Relaxed structures from a DFT study of gaseous Ni(EtCp); name: (ethylcyclopentadienyl)nickel

They can include metastable forms and fragments. An ion may have rearranged or come apart. Learned potentials proposed many of the starting structures.

The neutral form of Ni(EtCp) (7 C, 9 H and 1 Ni atoms, doublet), relaxed in ωB97X-D3(BJ):
17
pbc="F F F"
Ni -1.076 0.594 1.414
C -0.688 1.344 -0.578
C 0.104 0.184 -0.337
C 0.09 -1.093 -1.138
C -0.17 -2.342 -0.292
C 0.965 0.47 0.782
C 0.705 1.8 1.225
C -0.346 2.327 0.409
H -1.411 1.465 -1.386
H 1.053 -1.205 -1.666
H -0.681 -1.011 -1.921
H -0.166 -3.258 -0.905
H 0.594 -2.459 0.493
H -1.153 -2.273 0.207
H 1.725 -0.202 1.184
H 1.222 2.327 2.027
H -0.766 3.331 0.481

The cation of Ni(EtCp) (7 C, 9 H and 1 Ni atoms, charge +1, triplet), relaxed in ωB97X-D3(BJ):
17
pbc="F F F"
Ni -0.789 0.367 1.442
C -0.737 1.237 -0.511
C 0.251 0.199 -0.432
C 0.214 -1.119 -1.153
C -0.393 -2.206 -0.253
C 1.17 0.567 0.611
C 0.766 1.825 1.147
C -0.419 2.241 0.452
H -1.581 1.257 -1.203
H 1.236 -1.402 -1.451
H -0.376 -1.014 -2.075
H -0.475 -3.169 -0.778
H 0.224 -2.376 0.645
H -1.42 -1.931 0.059
H 2.037 -0.016 0.927
H 1.267 2.376 1.944
H -0.974 3.163 0.629

The anion of Ni(EtCp) (7 C, 9 H and 1 Ni atoms, charge -1, triplet), relaxed in ωB97X-D3(BJ):
17
pbc="F F F"
Ni -1.406 0.559 1.325
C -0.606 1.418 -0.614
C 0.028 0.178 -0.294
C -0.036 -1.083 -1.12
C -0.003 -2.373 -0.3
C 0.81 0.405 0.881
C 0.698 1.786 1.241
C -0.171 2.41 0.319
H -1.268 1.583 -1.467
H 0.8 -1.097 -1.847
H -0.961 -1.057 -1.722
H -0.072 -3.265 -0.947
H 0.931 -2.452 0.28
H -0.838 -2.386 0.419
H 1.434 -0.333 1.388
H 1.163 2.258 2.11
H -0.502 3.45 0.348
